Relaxed structures: P-3m1 BaMg2As2(0001) on Fm-3m KF(100)

7 cells of BaMg2As2(0001) on 8 of KF(100), with [1-100] along [011]; the film is strained by −3.6% and −4.6% in the plane and +2.5% along its normal. The learned potential PET-MAD placed the film on the substrate, for up to three pairs of terminations. DFT then relaxed up to 6 Å on each side of the interface, with the rest of the substrate held and the rest of the film rigid, and the same atoms of each slab alone.

The interface (42 As, 21 Ba, 56 F, 56 K and 42 Mg atoms), relaxed in r2SCAN+rVV10:
217
Lattice="-7.4622 0 0 -3.7311 -14.9244 0 0 0 53.76" pbc="T T F"
K -7.462 -11.194 6.843
K -3.731 -11.194 6.843
K -7.462 -7.463 6.843
K -3.731 -7.463 6.843
K -7.462 -3.731 6.843
K -3.731 -3.731 6.843
K -3.731 0 6.843
K 0 0 6.843
F -9.328 -13.06 6.866
F -5.597 -13.06 6.866
F -9.328 -9.329 6.866
F -5.597 -9.329 6.866
F -5.597 -5.598 6.866
F -1.866 -5.598 6.866
F -5.597 -1.867 6.866
F -1.866 -1.867 6.866
F -11.19 -14.919 9.477
F -7.459 -14.919 9.477
K -9.319 -13.051 9.49
K -5.588 -13.051 9.49
F -7.459 -11.188 9.477
F -3.727 -11.188 9.477
K -9.319 -9.32 9.49
K -5.588 -9.32 9.49
F -7.459 -7.457 9.477
F -3.727 -7.457 9.477
K -5.588 -5.589 9.49
K -1.857 -5.589 9.49
F -7.459 -3.726 9.477
F -3.728 -3.726 9.477
K -5.588 -1.858 9.49
K -1.857 -1.858 9.49
F -9.328 -13.059 12.133
F -5.597 -13.059 12.133
K -7.462 -11.193 12.133
K -3.731 -11.193 12.133
F -9.328 -9.328 12.133
F -5.597 -9.328 12.133
K -7.462 -7.462 12.133
K -3.731 -7.462 12.133
F -5.597 -5.597 12.133
F -1.866 -5.597 12.133
K -7.462 -3.731 12.133
K -3.731 -3.731 12.133
F -5.597 -1.866 12.133
F -1.866 -1.866 12.133
K -3.731 0 12.133
K 0 0 12.133
K -9.328 -13.059 14.771
K -5.597 -13.059 14.771
F -7.462 -11.193 14.771
F -3.731 -11.193 14.771
K -9.328 -9.328 14.771
K -5.597 -9.328 14.771
F -7.462 -7.462 14.771
F -3.731 -7.462 14.771
K -5.597 -5.597 14.771
K -1.866 -5.597 14.771
F -7.462 -3.731 14.771
F -3.731 -3.731 14.771
K -5.597 -1.866 14.771
K -1.866 -1.866 14.771
F -3.731 0 14.771
F 0 0 14.771
F -9.328 -13.059 17.41
F -5.597 -13.059 17.41
K -7.462 -11.193 17.41
K -3.731 -11.193 17.41
F -9.328 -9.328 17.41
F -5.597 -9.328 17.41
K -7.462 -7.462 17.41
K -3.731 -7.462 17.41
F -5.597 -5.597 17.41
F -1.866 -5.597 17.41
K -7.462 -3.731 17.41
K -3.731 -3.731 17.41
F -5.597 -1.866 17.41
F -1.866 -1.866 17.41
K -3.731 0 17.41
K 0 0 17.41
K -5.591 -13.03 19.943
K -5.59 -9.358 19.943
F -7.534 -11.194 20.017
F -3.669 -11.195 20.04
F -7.511 -7.422 20.039
F -3.78 -0.043 20.038
K -9.336 -13.048 20.061
K -9.337 -9.34 20.06
F -3.679 -7.44 20.069
K -5.569 -5.658 20.135
K -1.876 -5.561 20.117
K -5.607 -1.903 20.118
K -1.839 -1.806 20.136
F -7.41 -0.024 20.068
F -7.453 -3.755 20.175
F -3.722 -3.71 20.175
F -5.642 -13.015 22.35
F -5.639 -9.376 22.351
K -11.153 -14.785 22.744
K -7.554 -14.697 22.65
K -7.417 -11.195 22.716
K -7.551 -7.697 22.651
K -3.687 -7.602 22.746
K -3.841 -11.195 22.819
K -7.196 -4.068 22.854
K -3.466 -3.398 22.854
F -1.906 -5.386 23.021
F -5.637 -2.08 23.021
F -9.349 -12.989 23.097
F -9.349 -9.402 23.097
F -5.689 -6.163 23.088
F -1.958 -1.304 23.088
Mg -9.333 -13.213 25.139
Mg -9.333 -9.178 25.139
Mg -5.643 -6.694 25.094
Mg -1.913 -5.043 25.094
Mg -5.644 -2.423 25.094
Mg -1.912 -0.772 25.094
Mg -5.597 -11.195 25.577
As -4.371 -13.414 25.831
As -4.371 -8.977 25.832
As -8.072 -7.038 25.932
As -4.356 -4.639 25.873
As -8.087 -2.827 25.873
As -4.341 -0.429 25.932
As -8.075 -11.195 26.07
Ba -3.114 -6.908 28.085
Ba -6.825 -4.809 28.104
Ba -3.094 -2.658 28.104
Ba -6.845 -0.558 28.085
Ba -6.826 -13.372 28.169
Ba -3.09 -11.195 28.161
Ba -6.826 -9.019 28.169
As -9.31 -13.327 30.306
As -5.579 -11.195 30.306
As -9.31 -9.063 30.306
As -5.579 -6.931 30.306
As -1.848 -4.799 30.306
As -5.579 -2.667 30.306
As -1.848 -0.535 30.306
Mg -4.328 -13.327 31.136
Mg -8.059 -11.195 31.136
Mg -4.328 -9.063 31.136
Mg -8.059 -6.931 31.136
Mg -4.328 -4.799 31.136
Mg -8.059 -2.667 31.136
Mg -4.328 -0.535 31.136
Mg -9.318 -13.329 33.035
Mg -5.586 -11.197 33.035
Mg -9.318 -9.065 33.035
Mg -5.586 -6.933 33.035
Mg -1.855 -4.801 33.035
Mg -5.586 -2.668 33.035
Mg -1.855 -0.536 33.035
As -4.334 -13.328 33.866
As -8.065 -11.196 33.866
As -4.334 -9.064 33.866
As -8.065 -6.932 33.866
As -4.334 -4.8 33.866
As -8.065 -2.668 33.866
As -4.334 -0.536 33.866
Ba -6.822 -13.328 36.048
Ba -3.091 -11.196 36.048
Ba -6.822 -9.063 36.048
Ba -3.091 -6.931 36.048
Ba -6.822 -4.799 36.048
Ba -3.091 -2.667 36.048
Ba -6.822 -0.535 36.048
As -9.31 -13.327 38.23
As -5.579 -11.195 38.23
As -9.31 -9.063 38.23
As -5.579 -6.931 38.23
As -1.848 -4.799 38.23
As -5.579 -2.667 38.23
As -1.848 -0.535 38.23
Mg -4.328 -13.327 39.06
Mg -8.059 -11.195 39.06
Mg -4.328 -9.063 39.06
Mg -8.059 -6.931 39.06
Mg -4.328 -4.799 39.06
Mg -8.059 -2.667 39.06
Mg -4.328 -0.535 39.06
Mg -9.318 -13.329 40.959
Mg -5.586 -11.197 40.959
Mg -9.318 -9.065 40.959
Mg -5.586 -6.933 40.959
Mg -1.855 -4.801 40.959
Mg -5.586 -2.668 40.959
Mg -1.855 -0.536 40.959
As -4.334 -13.328 41.791
As -8.065 -11.196 41.791
As -4.334 -9.064 41.791
As -8.065 -6.932 41.791
As -4.334 -4.8 41.791
As -8.065 -2.668 41.791
As -4.334 -0.536 41.791
Ba -6.814 -13.326 43.959
Ba -3.082 -11.194 43.959
Ba -6.814 -9.062 43.959
Ba -3.082 -6.93 43.959
Ba -6.814 -4.798 43.959
Ba -3.082 -2.666 43.959
Ba -6.814 -0.534 43.959
As -9.302 -13.333 46.2
As -5.571 -11.201 46.2
As -9.302 -9.069 46.2
As -5.571 -6.937 46.2
As -1.84 -4.805 46.2
As -5.571 -2.673 46.2
As -1.84 -0.541 46.2
Mg -4.32 -13.331 46.868
Mg -8.052 -11.199 46.868
Mg -4.32 -9.067 46.868
Mg -8.052 -6.935 46.868
Mg -4.321 -4.803 46.868
Mg -8.052 -2.671 46.868
Mg -4.321 -0.539 46.868

The strained slab of P-3m1 BaMg2As2(0001) alone (42 As, 21 Ba and 42 Mg atoms), relaxed in r2SCAN+rVV10:
105
Lattice="-7.4622 0 0 -3.7311 -14.9244 0 0 0 35.84" pbc="T T F"
Mg -9.306 -13.332 7.099
Mg -5.575 -11.2 7.099
Mg -9.306 -9.068 7.099
Mg -5.575 -6.935 7.099
Mg -1.844 -4.803 7.099
Mg -5.575 -2.671 7.099
Mg -1.844 -0.539 7.099
As -4.322 -13.332 7.769
As -8.053 -11.2 7.769
As -4.322 -9.068 7.769
As -8.053 -6.936 7.769
As -4.322 -4.803 7.769
As -8.053 -2.671 7.769
As -4.322 -0.539 7.769
Ba -6.805 -13.329 10.01
Ba -3.074 -11.197 10.01
Ba -6.805 -9.065 10.01
Ba -3.074 -6.933 10.01
Ba -6.805 -4.801 10.01
Ba -3.074 -2.669 10.01
Ba -6.805 -0.537 10.01
As -9.286 -13.33 12.179
As -5.555 -11.198 12.179
As -9.286 -9.066 12.179
As -5.555 -6.934 12.179
As -1.824 -4.802 12.179
As -5.555 -2.67 12.179
As -1.824 -0.537 12.179
Mg -4.304 -13.33 13.009
Mg -8.035 -11.198 13.009
Mg -4.304 -9.066 13.009
Mg -8.035 -6.934 13.009
Mg -4.304 -4.802 13.009
Mg -8.035 -2.67 13.009
Mg -4.304 -0.538 13.009
Mg -9.293 -13.332 14.908
Mg -5.562 -11.2 14.908
Mg -9.293 -9.067 14.908
Mg -5.562 -6.935 14.908
Mg -1.831 -4.803 14.908
Mg -5.562 -2.671 14.908
Mg -1.831 -0.539 14.908
As -4.31 -13.331 15.739
As -8.041 -11.199 15.739
As -4.31 -9.067 15.739
As -8.041 -6.935 15.739
As -4.31 -4.803 15.739
As -8.041 -2.671 15.739
As -4.31 -0.538 15.739
Ba -6.798 -13.33 17.921
Ba -3.066 -11.198 17.921
Ba -6.798 -9.066 17.921
Ba -3.066 -6.934 17.921
Ba -6.798 -4.802 17.921
Ba -3.067 -2.67 17.921
Ba -6.798 -0.538 17.921
As -9.286 -13.33 20.103
As -5.555 -11.198 20.103
As -9.286 -9.066 20.103
As -5.555 -6.934 20.103
As -1.824 -4.802 20.103
As -5.555 -2.67 20.103
As -1.824 -0.537 20.103
Mg -4.304 -13.33 20.933
Mg -8.035 -11.198 20.933
Mg -4.304 -9.066 20.933
Mg -8.035 -6.934 20.933
Mg -4.304 -4.802 20.933
Mg -8.035 -2.67 20.933
Mg -4.304 -0.538 20.933
Mg -9.293 -13.332 22.832
Mg -5.562 -11.2 22.832
Mg -9.293 -9.067 22.832
Mg -5.562 -6.935 22.832
Mg -1.831 -4.803 22.832
Mg -5.562 -2.671 22.832
Mg -1.831 -0.539 22.832
As -4.31 -13.331 23.664
As -8.041 -11.199 23.664
As -4.31 -9.067 23.664
As -8.041 -6.935 23.664
As -4.31 -4.803 23.664
As -8.041 -2.671 23.664
As -4.31 -0.538 23.664
Ba -6.789 -13.329 25.832
Ba -3.058 -11.197 25.832
Ba -6.79 -9.065 25.832
Ba -3.058 -6.933 25.832
Ba -6.79 -4.801 25.832
Ba -3.058 -2.669 25.832
Ba -6.79 -0.536 25.832
As -9.278 -13.336 28.073
As -5.547 -11.204 28.073
As -9.278 -9.072 28.073
As -5.547 -6.94 28.073
As -1.816 -4.808 28.073
As -5.547 -2.676 28.073
As -1.816 -0.543 28.073
Mg -4.296 -13.334 28.741
Mg -8.027 -11.202 28.741
Mg -4.296 -9.07 28.741
Mg -8.027 -6.938 28.741
Mg -4.296 -4.806 28.741
Mg -8.027 -2.674 28.741
Mg -4.296 -0.542 28.741
